Relaxed structures: I-42d CuAlTe2(001) on I-4 ZnIn2Te4(001)

2 cells of CuAlTe2(001) on 2 of ZnIn2Te4(001), with [010] along [010]; the film is strained by +2.2% and +2.2% in the plane and −2.9% along its normal. The learned potential PET-MAD placed the film on the substrate, for up to three pairs of terminations. DFT then relaxed up to 6 Å on each side of the interface, with the rest of the substrate held and the rest of the film rigid, and the same atoms of each slab alone.

The interface (14 Al, 14 Cu, 16 In, 60 Te and 8 Zn atoms), relaxed in r2SCAN+rVV10:
112
Lattice="0 6.1529 0 -12.3058 0 0 0 0 60.48" pbc="T T F"
Te -7.556 1.841 7.733
Te -10.901 4.318 7.738
Te -1.192 1.985 7.887
Te -4.968 4.168 7.881
In -3.076 6.149 8.232
Zn -9.231 3.079 9.34
In -6.428 0.038 9.435
In -12.042 6.115 9.437
Zn -3.082 3.077 9.536
Te -4.408 1.337 11.065
Te -10.449 1.47 11.14
Te -8.009 4.682 11.144
Te -1.75 4.812 11.065
In -6.153 3.076 12.509
In 0 3.076 12.509
Te -7.782 1.31 13.968
Te -1.629 1.31 13.968
Te -10.677 4.843 13.968
Te -4.524 4.843 13.968
Zn -6.153 0 15.605
Zn 0 0 15.605
In -9.229 3.076 15.605
In -3.077 3.076 15.605
Te -10.996 1.629 17.242
Te -4.843 1.629 17.242
Te -7.463 4.524 17.242
Te -1.31 4.524 17.242
In -9.229 0 18.701
In -3.077 0 18.701
Te -7.6 1.766 20.16
Te -1.447 1.766 20.16
Te -10.859 4.387 20.16
Te -4.705 4.387 20.16
In -6.153 0 21.797
In 0 0 21.797
Zn -9.229 3.076 21.797
Zn -3.077 3.076 21.797
Te -10.54 1.447 23.433
Te -4.387 1.447 23.433
Te -7.919 4.705 23.433
Te -1.766 4.705 23.433
In -6.153 3.076 24.892
In 0 3.076 24.892
Te -4.478 4.833 26.218
Te -7.783 1.307 26.308
Te -1.621 1.427 26.456
Te -10.838 4.743 26.636
Zn -6.096 0.015 27.835
In -3.128 3.206 28.046
In -9.168 2.967 28.114
Zn -0.155 0.058 28.187
Te -7.251 4.498 29.473
Te -4.354 1.122 29.578
Te -10.775 1.331 29.779
Te -2.255 5.332 29.806
In -9.121 5.724 31.363
Te -1.269 2.432 31.729
Te -7.424 1.84 31.993
Al -8.938 3.636 33.189
Cu -0.32 1.24 33.71
Al -2.377 3.221 33.777
Cu -6.33 0.81 33.948
Te -10.52 2.14 34.829
Te -1.214 5.263 34.928
Te -4.381 2.051 34.991
Te -7.421 4.983 35.012
Al -8.998 0.509 36.34
Cu -12.069 3.585 36.338
Al -2.849 0.494 36.457
Cu -5.881 3.536 36.456
Te -7.448 2.082 37.859
Te -1.295 2.082 37.859
Te -10.549 5.082 37.859
Te -4.396 5.082 37.859
Al -12.075 0.506 39.322
Al -5.922 0.506 39.322
Cu -8.997 3.582 39.299
Cu -2.844 3.582 39.299
Te -10.497 2.058 40.762
Te -4.344 2.058 40.762
Te -7.498 5.111 40.765
Te -1.345 5.111 40.765
Cu -9 0.51 42.205
Cu -2.847 0.51 42.205
Al -12.074 3.583 42.226
Al -5.921 3.583 42.226
Te -7.472 2.006 43.668
Te -1.319 2.006 43.668
Te -10.525 5.159 43.668
Te -4.372 5.159 43.668
Cu -12.073 0.505 45.108
Cu -5.92 0.505 45.108
Al -8.999 3.582 45.131
Al -2.846 3.582 45.131
Te -10.575 2.034 46.574
Te -4.422 2.034 46.574
Te -7.421 5.135 46.571
Te -1.268 5.135 46.571
Al -9.004 0.531 48.023
Al -2.851 0.531 48.023
Cu -12.087 3.572 48.055
Cu -5.934 3.572 48.055
Te -7.449 2.037 49.523
Te -1.296 2.037 49.523
Te -10.439 5.028 49.472
Te -4.286 5.028 49.472
Al -6.375 6.084 50.699
Al -0.222 6.084 50.699
Cu -8.34 4.218 50.762
Cu -2.187 4.218 50.762
Te -7.117 4.994 52.764
Te -0.964 4.994 52.764

The strained slab of I-42d CuAlTe2(001) alone (14 Al, 14 Cu and 28 Te atoms), relaxed in r2SCAN+rVV10:
56
Lattice="0 6.1529 0 -12.3058 0 0 0 0 34.56" pbc="T T F"
Te -7.294 2.407 6.732
Te -1.141 2.405 6.732
Cu -6.559 1.143 8.734
Cu -0.408 1.141 8.734
Al -8.436 3.145 8.766
Al -2.284 3.145 8.764
Te -10.538 2.071 9.955
Te -4.385 2.071 9.955
Te -7.389 5.224 10.019
Te -1.237 5.223 10.019
Cu -12.062 3.595 11.429
Cu -5.909 3.596 11.429
Al -9.033 0.524 11.482
Al -2.88 0.524 11.482
Te -7.448 2.09 12.92
Te -1.294 2.09 12.92
Te -10.548 5.09 12.921
Te -4.395 5.09 12.921
Al -12.074 0.514 14.383
Al -5.921 0.514 14.383
Cu -8.996 3.589 14.36
Cu -2.843 3.589 14.36
Te -10.496 2.066 15.823
Te -4.343 2.066 15.823
Te -7.498 5.119 15.826
Te -1.345 5.119 15.826
Cu -8.999 0.517 17.266
Cu -2.846 0.517 17.266
Al -12.073 3.591 17.287
Al -5.92 3.591 17.287
Te -7.471 2.013 18.73
Te -1.318 2.013 18.73
Te -10.524 5.167 18.729
Te -4.371 5.167 18.729
Cu -12.072 0.513 20.169
Cu -5.919 0.513 20.169
Al -8.998 3.59 20.192
Al -2.845 3.59 20.192
Te -10.574 2.042 21.635
Te -4.421 2.042 21.635
Te -7.42 5.143 21.632
Te -1.267 5.143 21.632
Al -9.003 0.539 23.084
Al -2.85 0.539 23.084
Cu -12.086 3.579 23.116
Cu -5.933 3.579 23.116
Te -10.438 5.036 24.533
Te -4.285 5.036 24.533
Te -7.448 2.044 24.584
Te -1.295 2.044 24.584
Cu -8.339 4.226 25.823
Cu -2.187 4.226 25.823
Al -6.374 6.092 25.76
Al -0.221 6.092 25.76
Te -7.116 5.002 27.826
Te -0.963 5.002 27.826
